Relaxed structures from a DFT study of HCl adsorbed on GaN(10-10), with one NH2 on each top Ga and one H on each top N

They can include metastable forms and reference structures, such as a clean host or a free molecule. Learned potentials proposed many of the starting structures, and made any amorphous part.

A slab (ClGa48H37N60), relaxed in r2SCAN+rVV10 with the first 72 atoms held:
146
Lattice="10.8451 0 0 -4.9375 9.0948 0 0 0 31" pbc="T T F"
H 2.153 0.94 5
H 4.947 2.454 5.001
H 7.739 3.969 5
H -0.313 5.485 5.001
H 2.476 7.003 5
H 5.271 8.517 5.001
H 4.32 0.944 5.148
H 7.113 2.458 5.148
H -0.94 3.975 5.149
H 1.854 5.49 5.149
H 4.644 7.007 5.148
H -3.407 8.523 5.148
N 1.445 0.383 5.471
N 4.237 1.899 5.471
N 7.03 3.414 5.471
N -1.023 4.93 5.472
N 1.769 6.446 5.472
N 4.561 7.962 5.471
H 8.385 1.216 6.479
H 0.332 2.733 6.479
H 3.125 4.248 6.479
H 5.918 5.764 6.479
H -2.135 7.279 6.479
H 0.656 8.796 6.479
Ga 1.394 0.711 7.309
Ga 4.186 2.227 7.309
Ga 6.979 3.743 7.309
Ga -1.074 5.258 7.309
Ga 1.718 6.775 7.31
Ga 4.51 8.29 7.309
N 8.537 0.934 7.448
N 0.484 2.45 7.448
N 3.276 3.966 7.448
N 6.068 5.481 7.448
N -1.985 6.997 7.448
N 0.807 8.513 7.448
Ga 6.809 0.778 8.312
N 3.084 0.95 8.274
Ga -1.244 2.294 8.312
N 5.876 2.466 8.274
Ga 1.548 3.81 8.312
N 8.668 3.982 8.274
Ga 4.341 5.326 8.312
N 0.615 5.498 8.275
Ga -3.712 6.841 8.312
N 3.407 7.013 8.274
Ga -0.92 8.357 8.312
N 6.199 8.529 8.274
N 7.122 0.198 10.128
Ga 2.789 1.514 10.105
N -0.93 1.714 10.127
Ga 5.582 3.03 10.106
N 1.862 3.23 10.127
Ga 8.374 4.546 10.106
N 4.654 4.745 10.127
Ga 0.321 6.062 10.106
N -3.399 6.261 10.127
Ga 3.113 7.577 10.106
N -0.607 7.777 10.128
Ga 5.905 9.093 10.105
Ga 5.421 0.001 11.048
N 1.697 0.198 11.031
Ga 8.213 1.517 11.047
N 4.489 1.714 11.031
Ga 0.16 3.033 11.048
N 7.282 3.229 11.032
Ga 2.952 4.549 11.048
N -0.771 4.745 11.031
Ga 5.745 6.064 11.048
N 2.021 6.261 11.031
Ga -2.309 7.58 11.048
N 4.813 7.777 11.031
Ga 1.395 0.759 12.863
N 8.516 0.955 12.875
Ga 4.187 2.276 12.863
N 0.464 2.471 12.876
Ga 6.979 3.791 12.864
N 3.256 3.987 12.877
Ga -1.074 5.307 12.864
N 6.048 5.502 12.877
Ga 1.718 6.823 12.864
N -2.005 7.018 12.877
Ga 4.51 8.338 12.863
N 0.787 8.534 12.877
Ga 6.817 0.757 13.798
N 3.097 0.955 13.784
Ga 9.608 2.272 13.797
N 5.889 2.472 13.785
Ga 1.555 3.789 13.798
N -2.164 3.988 13.786
Ga 4.347 5.305 13.799
N 0.628 5.504 13.787
Ga 7.14 6.819 13.8
N 3.419 7.019 13.787
Ga -0.913 8.335 13.799
N -4.633 8.534 13.784
Ga -0.009 0.017 15.602
N 7.112 0.196 15.625
Ga 2.783 1.535 15.601
N 9.904 1.709 15.622
Ga 5.576 3.051 15.603
N 1.852 3.227 15.625
Ga -2.477 4.565 15.604
N 4.644 4.743 15.628
Ga 0.315 6.08 15.607
N 7.437 6.258 15.629
Ga 3.105 7.598 15.606
N -0.616 7.773 15.629
N 1.718 0.174 16.482
N 4.507 1.694 16.48
N 7.301 3.206 16.483
N -0.751 4.718 16.484
N 2.04 6.238 16.487
N 4.833 7.754 16.483
Ga 8.221 1.478 16.588
Ga 0.166 2.99 16.587
Ga 2.957 4.509 16.589
Ga 5.749 6.027 16.589
Ga -2.301 7.542 16.589
Ga 0.488 9.064 16.586
H 1.543 0.544 17.422
H 4.327 2.062 17.42
H 7.125 3.574 17.424
H -0.928 5.082 17.426
H 1.863 6.598 17.43
H 4.651 8.128 17.421
N 8.534 0.817 18.328
N 0.478 2.329 18.327
N 3.264 3.858 18.335
N 6.058 5.378 18.335
N -1.997 6.892 18.336
N 0.805 8.445 18.337
H 7.802 0.156 18.586
H -0.215 1.616 18.552
H 2.527 3.201 18.589
H 5.352 4.687 18.583
H -2.72 6.22 18.591
H 0.119 7.741 18.599
H 5.695 0.07 19.049
H 8.545 1.53 19.049
H 0.378 3.046 19.038
H 3.25 4.588 19.04
H 6.022 6.091 19.056
H -2.007 7.609 19.054
Cl 0.103 5.421 20.233
H 0.957 4.871 21.019

A slab (ClGa48H37N60), relaxed in r2SCAN+rVV10 with the first 72 atoms held:
146
Lattice="10.8451 0 0 -4.9375 9.0948 0 0 0 31" pbc="T T F"
H 2.153 0.94 5
H 4.947 2.454 5.001
H 7.739 3.969 5
H -0.313 5.485 5.001
H 2.476 7.003 5
H 5.271 8.517 5.001
H 4.32 0.944 5.148
H 7.113 2.458 5.148
H -0.94 3.975 5.149
H 1.854 5.49 5.149
H 4.644 7.007 5.148
H -3.407 8.523 5.148
N 1.445 0.383 5.471
N 4.237 1.899 5.471
N 7.03 3.414 5.471
N -1.023 4.93 5.472
N 1.769 6.446 5.472
N 4.561 7.962 5.471
H 8.385 1.216 6.479
H 0.332 2.733 6.479
H 3.125 4.248 6.479
H 5.918 5.764 6.479
H -2.135 7.279 6.479
H 0.656 8.796 6.479
Ga 1.394 0.711 7.309
Ga 4.186 2.227 7.309
Ga 6.979 3.743 7.309
Ga -1.074 5.258 7.309
Ga 1.718 6.775 7.31
Ga 4.51 8.29 7.309
N 8.537 0.934 7.448
N 0.484 2.45 7.448
N 3.276 3.966 7.448
N 6.068 5.481 7.448
N -1.985 6.997 7.448
N 0.807 8.513 7.448
Ga 6.809 0.778 8.312
N 3.084 0.95 8.274
Ga -1.244 2.294 8.312
N 5.876 2.466 8.274
Ga 1.548 3.81 8.312
N 8.668 3.982 8.274
Ga 4.341 5.326 8.312
N 0.615 5.498 8.275
Ga -3.712 6.841 8.312
N 3.407 7.013 8.274
Ga -0.92 8.357 8.312
N 6.199 8.529 8.274
N 7.122 0.198 10.128
Ga 2.789 1.514 10.105
N -0.93 1.714 10.127
Ga 5.582 3.03 10.106
N 1.862 3.23 10.127
Ga 8.374 4.546 10.106
N 4.654 4.745 10.127
Ga 0.321 6.062 10.106
N -3.399 6.261 10.127
Ga 3.113 7.577 10.106
N -0.607 7.777 10.128
Ga 5.905 9.093 10.105
Ga 5.421 0.001 11.048
N 1.697 0.198 11.031
Ga 8.213 1.517 11.047
N 4.489 1.714 11.031
Ga 0.16 3.033 11.048
N 7.282 3.229 11.032
Ga 2.952 4.549 11.048
N -0.771 4.745 11.031
Ga 5.745 6.064 11.048
N 2.021 6.261 11.031
Ga -2.309 7.58 11.048
N 4.813 7.777 11.031
Ga 1.395 0.758 12.866
N 8.516 0.955 12.876
Ga 4.187 2.275 12.864
N 0.465 2.47 12.881
Ga 6.974 3.79 12.864
N 3.256 3.986 12.879
Ga -1.074 5.306 12.86
N 6.045 5.502 12.876
Ga 1.721 6.822 12.862
N -2.005 7.019 12.875
Ga 4.51 8.338 12.862
N 0.79 8.534 12.875
Ga 6.814 0.762 13.799
N 3.096 0.959 13.786
Ga 9.607 2.269 13.793
N 5.883 2.474 13.792
Ga 1.564 3.784 13.802
N -2.163 3.983 13.778
Ga 4.347 5.303 13.806
N 0.631 5.495 13.776
Ga 7.136 6.824 13.794
N 3.423 7.021 13.783
Ga -0.913 8.34 13.795
N 6.206 8.539 13.791
Ga -0.005 0.011 15.617
N 7.125 0.206 15.624
Ga 2.799 1.508 15.619
N 9.906 1.712 15.639
Ga 5.562 3.05 15.618
N 1.866 3.214 15.65
Ga 8.356 4.571 15.588
N 4.632 4.74 15.634
Ga 0.316 6.093 15.585
N 7.432 6.256 15.612
Ga 3.103 7.602 15.599
N -0.609 7.777 15.613
N 1.716 0.151 16.466
N 4.519 1.678 16.492
Ga 0.162 3.029 16.515
N 7.293 3.224 16.475
N -0.756 4.728 16.465
N 2.03 6.249 16.457
N 4.826 7.751 16.487
Ga 8.197 1.505 16.582
Ga 2.949 4.539 16.617
Ga 5.759 6.013 16.594
Ga -2.289 7.522 16.58
Ga 0.504 9.041 16.601
H 7.096 3.618 17.405
H -0.931 5.132 17.395
H 1.846 6.646 17.389
H 1.689 0.424 17.46
H 4.302 1.91 17.468
H 4.673 8.047 17.451
N 6.078 5.35 18.322
N -1.921 6.835 18.291
N 0.924 8.337 18.296
N 8.539 1.14 18.414
N 0.223 2.547 18.439
N 3.206 4.217 18.429
H -0.606 1.937 18.629
H 5.221 4.879 18.631
H -2.621 6.152 18.568
H 0.153 7.74 18.593
H 8.212 0.217 18.688
H 1.086 2.045 18.75
H 3.1 3.281 18.814
H 8.01 1.777 19.006
H 0.157 3.373 19.027
H 6.271 6.066 19.015
H -1.945 7.575 18.991
H 0.967 9.062 19.007
H 2.767 4.878 19.058
Cl 2.804 1.028 19.329

A slab (ClGa48H37N60), relaxed in r2SCAN+rVV10 with the first 72 atoms held:
146
Lattice="10.8451 0 0 -4.9375 9.0948 0 0 0 31" pbc="T T F"
H 2.153 0.94 5
H 4.947 2.454 5.001
H 7.739 3.969 5
H -0.313 5.485 5.001
H 2.476 7.003 5
H 5.271 8.517 5.001
H 4.32 0.944 5.148
H 7.113 2.458 5.148
H -0.94 3.975 5.149
H 1.854 5.49 5.149
H 4.644 7.007 5.148
H -3.407 8.523 5.148
N 1.445 0.383 5.471
N 4.237 1.899 5.471
N 7.03 3.414 5.471
N -1.023 4.93 5.472
N 1.769 6.446 5.472
N 4.561 7.962 5.471
H 8.385 1.216 6.479
H 0.332 2.733 6.479
H 3.125 4.248 6.479
H 5.918 5.764 6.479
H -2.135 7.279 6.479
H 0.656 8.796 6.479
Ga 1.394 0.711 7.309
Ga 4.186 2.227 7.309
Ga 6.979 3.743 7.309
Ga -1.074 5.258 7.309
Ga 1.718 6.775 7.31
Ga 4.51 8.29 7.309
N 8.537 0.934 7.448
N 0.484 2.45 7.448
N 3.276 3.966 7.448
N 6.068 5.481 7.448
N -1.985 6.997 7.448
N 0.807 8.513 7.448
Ga 6.809 0.778 8.312
N 3.084 0.95 8.274
Ga -1.244 2.294 8.312
N 5.876 2.466 8.274
Ga 1.548 3.81 8.312
N 8.668 3.982 8.274
Ga 4.341 5.326 8.312
N 0.615 5.498 8.275
Ga -3.712 6.841 8.312
N 3.407 7.013 8.274
Ga -0.92 8.357 8.312
N 6.199 8.529 8.274
N 7.122 0.198 10.128
Ga 2.789 1.514 10.105
N -0.93 1.714 10.127
Ga 5.582 3.03 10.106
N 1.862 3.23 10.127
Ga 8.374 4.546 10.106
N 4.654 4.745 10.127
Ga 0.321 6.062 10.106
N -3.399 6.261 10.127
Ga 3.113 7.577 10.106
N -0.607 7.777 10.128
Ga 5.905 9.093 10.105
Ga 5.421 0.001 11.048
N 1.697 0.198 11.031
Ga 8.213 1.517 11.047
N 4.489 1.714 11.031
Ga 0.16 3.033 11.048
N 7.282 3.229 11.032
Ga 2.952 4.549 11.048
N -0.771 4.745 11.031
Ga 5.745 6.064 11.048
N 2.021 6.261 11.031
Ga -2.309 7.58 11.048
N 4.813 7.777 11.031
Ga 1.39 0.758 12.864
N 8.517 0.955 12.879
Ga 4.187 2.275 12.86
N 0.461 2.47 12.876
Ga 6.982 3.791 12.863
N 3.256 3.987 12.875
Ga -1.074 5.307 12.862
N 6.051 5.503 12.875
Ga 1.719 6.821 12.866
N -2.005 7.019 12.877
Ga 4.511 8.338 12.864
N 0.789 8.533 12.881
Ga 6.825 0.752 13.802
N 3.098 0.951 13.778
Ga 9.608 2.272 13.807
N 5.892 2.463 13.776
Ga 1.552 3.792 13.794
N -2.162 3.989 13.783
Ga 4.348 5.309 13.795
N 0.622 5.507 13.791
Ga 7.137 6.825 13.799
N 3.419 7.022 13.786
Ga -0.915 8.332 13.794
N 6.207 8.537 13.792
Ga 10.823 0.018 15.618
Ga 2.771 1.539 15.588
N 9.893 1.709 15.634
Ga 5.577 3.061 15.585
N 1.848 3.225 15.612
Ga -2.481 4.57 15.599
N 4.652 4.746 15.613
Ga 0.319 6.075 15.616
N -3.397 6.269 15.624
Ga 3.123 7.571 15.62
N -0.615 7.776 15.639
N 7.127 0.182 15.65
N 1.709 0.192 16.475
N 4.504 1.697 16.466
N 7.291 3.218 16.458
N -0.758 4.72 16.487
N 2.039 6.214 16.467
N 4.843 7.741 16.492
Ga 0.486 9.093 16.515
Ga 8.21 1.508 16.617
Ga 0.175 2.982 16.595
Ga 2.972 4.491 16.581
Ga 5.765 6.009 16.601
Ga -2.325 7.568 16.582
H 1.512 0.586 17.406
H 4.329 2.101 17.395
H 7.107 3.615 17.39
H -0.911 5.018 17.451
H 2.01 6.488 17.459
H 4.626 7.973 17.468
N 0.493 2.32 18.323
N 3.342 3.802 18.291
N 6.184 5.302 18.296
N 8.466 1.186 18.43
N -1.981 7.199 18.413
N 0.546 8.607 18.438
H -0.365 1.851 18.632
H 2.641 3.119 18.566
H 5.414 4.701 18.588
H -0.28 7.992 18.626
H -2.311 6.276 18.685
H 8.362 0.249 18.815
H 1.411 8.11 18.751
H 5.41 0.337 19.027
H 0.688 3.036 19.015
H 3.318 4.54 18.992
H 6.222 6.025 19.009
H -2.507 7.836 19.006
H 8.026 1.846 19.058
Cl 3.13 7.091 19.328

A slab (ClGa48H37N60), relaxed in r2SCAN+rVV10 with the first 72 atoms held:
146
Lattice="10.8451 0 0 -4.9375 9.0948 0 0 0 31" pbc="T T F"
H 2.153 0.94 5
H 4.947 2.454 5.001
H 7.739 3.969 5
H -0.313 5.485 5.001
H 2.476 7.003 5
H 5.271 8.517 5.001
H 4.32 0.944 5.148
H 7.113 2.458 5.148
H -0.94 3.975 5.149
H 1.854 5.49 5.149
H 4.644 7.007 5.148
H -3.407 8.523 5.148
N 1.445 0.383 5.471
N 4.237 1.899 5.471
N 7.03 3.414 5.471
N -1.023 4.93 5.472
N 1.769 6.446 5.472
N 4.561 7.962 5.471
H 8.385 1.216 6.479
H 0.332 2.733 6.479
H 3.125 4.248 6.479
H 5.918 5.764 6.479
H -2.135 7.279 6.479
H 0.656 8.796 6.479
Ga 1.394 0.711 7.309
Ga 4.186 2.227 7.309
Ga 6.979 3.743 7.309
Ga -1.074 5.258 7.309
Ga 1.718 6.775 7.31
Ga 4.51 8.29 7.309
N 8.537 0.934 7.448
N 0.484 2.45 7.448
N 3.276 3.966 7.448
N 6.068 5.481 7.448
N -1.985 6.997 7.448
N 0.807 8.513 7.448
Ga 6.809 0.778 8.312
N 3.084 0.95 8.274
Ga -1.244 2.294 8.312
N 5.876 2.466 8.274
Ga 1.548 3.81 8.312
N 8.668 3.982 8.274
Ga 4.341 5.326 8.312
N 0.615 5.498 8.275
Ga -3.712 6.841 8.312
N 3.407 7.013 8.274
Ga -0.92 8.357 8.312
N 6.199 8.529 8.274
N 7.122 0.198 10.128
Ga 2.789 1.514 10.105
N -0.93 1.714 10.127
Ga 5.582 3.03 10.106
N 1.862 3.23 10.127
Ga 8.374 4.546 10.106
N 4.654 4.745 10.127
Ga 0.321 6.062 10.106
N -3.399 6.261 10.127
Ga 3.113 7.577 10.106
N -0.607 7.777 10.128
Ga 5.905 9.093 10.105
Ga 5.421 0.001 11.048
N 1.697 0.198 11.031
Ga 8.213 1.517 11.047
N 4.489 1.714 11.031
Ga 0.16 3.033 11.048
N 7.282 3.229 11.032
Ga 2.952 4.549 11.048
N -0.771 4.745 11.031
Ga 5.745 6.064 11.048
N 2.021 6.261 11.031
Ga -2.309 7.58 11.048
N 4.813 7.777 11.031
Ga 1.395 0.759 12.864
N 8.518 0.954 12.881
Ga 4.182 2.274 12.864
N 0.464 2.47 12.879
Ga 6.979 3.79 12.861
N 3.252 3.986 12.876
Ga -1.072 5.306 12.862
N 6.048 5.503 12.875
Ga 1.718 6.822 12.862
N -2.002 7.019 12.875
Ga 4.511 8.337 12.866
N 0.787 8.534 12.877
Ga 6.815 0.753 13.793
N 3.091 0.958 13.792
Ga -1.228 2.268 13.802
N 5.889 2.466 13.778
Ga 1.555 3.787 13.807
N 8.684 3.979 13.777
Ga 4.344 5.307 13.794
N 0.63 5.504 13.783
Ga -3.705 6.824 13.795
N 3.414 7.023 13.79
Ga -0.916 8.341 13.798
N -4.634 8.538 13.786
N 7.113 0.197 15.639
Ga 2.77 1.534 15.618
Ga 5.563 3.054 15.588
N 1.84 3.224 15.635
Ga -2.476 4.577 15.585
N 4.64 4.74 15.612
Ga 0.311 6.086 15.598
N 7.443 6.261 15.613
Ga 3.11 7.59 15.616
N -0.606 7.785 15.623
Ga -4.931 9.086 15.62
N 9.918 1.697 15.65
N 1.727 0.161 16.492
Ga 8.214 1.513 16.515
N 4.501 1.707 16.476
N 7.296 3.212 16.466
N -0.762 4.734 16.458
N 2.034 6.236 16.487
N 4.83 7.73 16.466
Ga 0.156 3.023 16.618
Ga 2.967 4.498 16.595
Ga 5.764 6.007 16.58
Ga -2.289 7.525 16.601
Ga 0.466 9.082 16.581
H 4.303 2.1 17.406
H 7.121 3.616 17.395
H -0.946 5.13 17.39
H 1.51 0.394 17.468
H 1.881 6.534 17.451
H 4.802 8.003 17.459
N 3.285 3.836 18.323
N 6.134 5.318 18.291
N -1.87 6.821 18.297
N 8.272 1.024 18.438
N 0.411 2.7 18.43
N 0.809 8.701 18.41
H 7.451 0.403 18.625
H 2.429 3.364 18.633
H 5.432 4.636 18.567
H -2.637 6.215 18.586
H 0.469 7.779 18.675
H 9.139 0.531 18.752
H 0.308 1.764 18.815
H 5.226 0.244 19.008
H 8.193 1.847 19.028
H 3.479 4.552 19.016
H 6.112 6.057 18.992
H -1.842 7.545 19.009
H -0.027 3.362 19.059
Cl 5.923 8.611 19.327

A slab (ClGa48H37N60), relaxed in r2SCAN+rVV10 with the first 72 atoms held:
146
Lattice="10.8451 0 0 -4.9375 9.0948 0 0 0 31" pbc="T T F"
H 2.153 0.94 5
H 4.947 2.454 5.001
H 7.739 3.969 5
H -0.313 5.485 5.001
H 2.476 7.003 5
H 5.271 8.517 5.001
H 4.32 0.944 5.148
H 7.113 2.458 5.148
H -0.94 3.975 5.149
H 1.854 5.49 5.149
H 4.644 7.007 5.148
H -3.407 8.523 5.148
N 1.445 0.383 5.471
N 4.237 1.899 5.471
N 7.03 3.414 5.471
N -1.023 4.93 5.472
N 1.769 6.446 5.472
N 4.561 7.962 5.471
H 8.385 1.216 6.479
H 0.332 2.733 6.479
H 3.125 4.248 6.479
H 5.918 5.764 6.479
H -2.135 7.279 6.479
H 0.656 8.796 6.479
Ga 1.394 0.711 7.309
Ga 4.186 2.227 7.309
Ga 6.979 3.743 7.309
Ga -1.074 5.258 7.309
Ga 1.718 6.775 7.31
Ga 4.51 8.29 7.309
N 8.537 0.934 7.448
N 0.484 2.45 7.448
N 3.276 3.966 7.448
N 6.068 5.481 7.448
N -1.985 6.997 7.448
N 0.807 8.513 7.448
Ga 6.809 0.778 8.312
N 3.084 0.95 8.274
Ga -1.244 2.294 8.312
N 5.876 2.466 8.274
Ga 1.548 3.81 8.312
N 8.668 3.982 8.274
Ga 4.341 5.326 8.312
N 0.615 5.498 8.275
Ga -3.712 6.841 8.312
N 3.407 7.013 8.274
Ga -0.92 8.357 8.312
N 6.199 8.529 8.274
N 7.122 0.198 10.128
Ga 2.789 1.514 10.105
N -0.93 1.714 10.127
Ga 5.582 3.03 10.106
N 1.862 3.23 10.127
Ga 8.374 4.546 10.106
N 4.654 4.745 10.127
Ga 0.321 6.062 10.106
N -3.399 6.261 10.127
Ga 3.113 7.577 10.106
N -0.607 7.777 10.128
Ga 5.905 9.093 10.105
Ga 5.421 0.001 11.048
N 1.697 0.198 11.031
Ga 8.213 1.517 11.047
N 4.489 1.714 11.031
Ga 0.16 3.033 11.048
N 7.282 3.229 11.032
Ga 2.952 4.549 11.048
N -0.771 4.745 11.031
Ga 5.745 6.064 11.048
N 2.021 6.261 11.031
Ga -2.309 7.58 11.048
N 4.813 7.777 11.031
Ga 1.397 0.762 12.866
N 8.518 0.957 12.879
Ga 4.182 2.27 12.864
N 0.466 2.472 12.879
Ga 6.978 3.787 12.863
N 3.254 3.983 12.873
Ga -1.071 5.304 12.862
N 6.049 5.502 12.874
Ga 1.714 6.823 12.864
N -1.999 7.019 12.874
Ga 4.508 8.34 12.864
N 0.786 8.536 12.879
Ga 6.819 0.755 13.804
N 3.093 0.958 13.799
Ga -1.229 2.268 13.808
N 5.885 2.468 13.781
Ga 1.558 3.788 13.807
N 8.682 3.981 13.78
Ga 4.339 5.306 13.78
N 0.626 5.501 13.785
Ga -3.7 6.828 13.779
N 3.416 7.021 13.785
Ga -0.914 8.339 13.807
N -4.634 8.536 13.784
Ga -0.001 0.014 15.61
N 7.12 0.203 15.634
Ga 2.774 1.534 15.629
N -0.924 1.709 15.643
Ga 5.56 3.038 15.594
N 1.863 3.236 15.634
Ga -2.466 4.566 15.591
N 4.642 4.74 15.61
Ga 0.316 6.08 15.605
N -3.394 6.261 15.605
Ga 3.091 7.601 15.607
N -0.612 7.774 15.631
N 1.717 0.16 16.49
N 4.505 1.688 16.492
N 7.288 3.22 16.453
N -0.753 4.715 16.478
Ga 5.752 6.05 16.46
N 2.033 6.242 16.483
N 4.822 7.742 16.459
Ga 8.227 1.49 16.602
Ga 0.18 2.993 16.622
Ga 2.956 4.527 16.6
Ga -2.284 7.54 16.599
Ga 0.504 9.052 16.612
H 4.358 2.027 17.446
H 7.129 3.472 17.426
H -0.983 5.048 17.418
H 1.805 6.626 17.411
H 4.779 8.025 17.449
H 1.524 0.436 17.458
N -2.086 6.813 18.329
N 0.853 8.383 18.328
N 8.217 1.163 18.436
N 0.649 2.545 18.375
N 3.422 4.062 18.376
N 5.998 5.553 18.366
H 5.374 4.775 18.626
H 6.984 5.378 18.574
H 0.223 1.698 18.749
H 2.797 3.308 18.67
H -1.132 6.893 18.672
H 1.625 8.937 18.712
H 8.926 0.52 18.789
H 5.775 6.404 18.927
H 8.356 2.013 18.974
H 3.202 4.823 19.015
H -2.671 7.319 18.994
H 0.077 8.506 18.971
H 0.463 3.278 19.051
Cl 5.921 8.432 19.412
